Relaxed point defects in AgZr5Hg2 (P42/mcm)

Each is one defect in a periodic cell, named by the atoms that it adds and removes. Nearby atoms may have rearranged, and its site needn't be the most stable one. Unless it was free, the lattice is the bulk crystal's, which may come from another functional.

One Hg vacancy (Ag6Hg11Zr30, net moment 0.7 μB), relaxed in r2SCAN:
47
Lattice="0 -7.7705 -5.5978 7.7705 0 -5.5978 0 0 16.7933" pbc="T T T"
Zr 4.719 -6.717 -5.607
Zr 6.879 -4.951 -5.601
Ag 0.04 -7.681 -4.199
Zr 3.891 -3.875 -4.117
Zr 2.865 -6.831 -2.871
Hg 5.801 -5.783 -2.787
Zr 6.864 -2.856 -2.786
Zr 4.909 -0.94 -2.814
Zr 0.883 -4.922 -2.709
Hg 1.957 -1.973 -2.726
Ag 7.727 -7.698 -1.414
Ag 7.765 -0.024 -1.393
Zr 3.896 -3.852 -1.331
Zr 4.914 -6.879 -0.004
Hg 1.985 -5.805 0.027
Zr 6.836 -4.896 0.007
Zr 0.848 -2.837 0.007
Hg 5.795 -1.92 0.028
Zr 2.811 -0.878 0.029
Ag 7.708 -7.742 1.392
Zr 3.902 -3.885 1.432
Zr 2.824 -6.92 2.832
Hg 5.765 -5.842 2.803
Zr 0.927 -4.907 2.806
Hg 1.982 -1.976 2.799
Zr 4.973 -0.908 2.785
Zr 6.944 -2.822 2.874
Zr 3.932 -3.909 4.178
Zr 4.789 -6.97 5.604
Hg 1.956 -5.858 5.579
Zr 6.788 -4.949 5.578
Zr 0.917 -2.867 5.596
Hg 5.841 -1.969 5.581
Zr 2.861 -0.904 5.552
Zr 3.975 -3.916 6.927
Ag 0.034 -0.002 6.994
Zr 0.871 -4.942 8.298
Zr 6.926 -2.833 8.297
Hg 1.996 -2.017 8.323
Zr 2.841 -6.889 8.407
Hg 5.808 -5.848 8.377
Zr 4.893 -0.954 8.416
Zr 3.914 -3.904 9.7
Ag 0.042 -7.679 9.798
Zr 1.901 -5.421 11.179
Hg 5.768 -1.995 11.177
Zr 2.5 -1.18 11.203
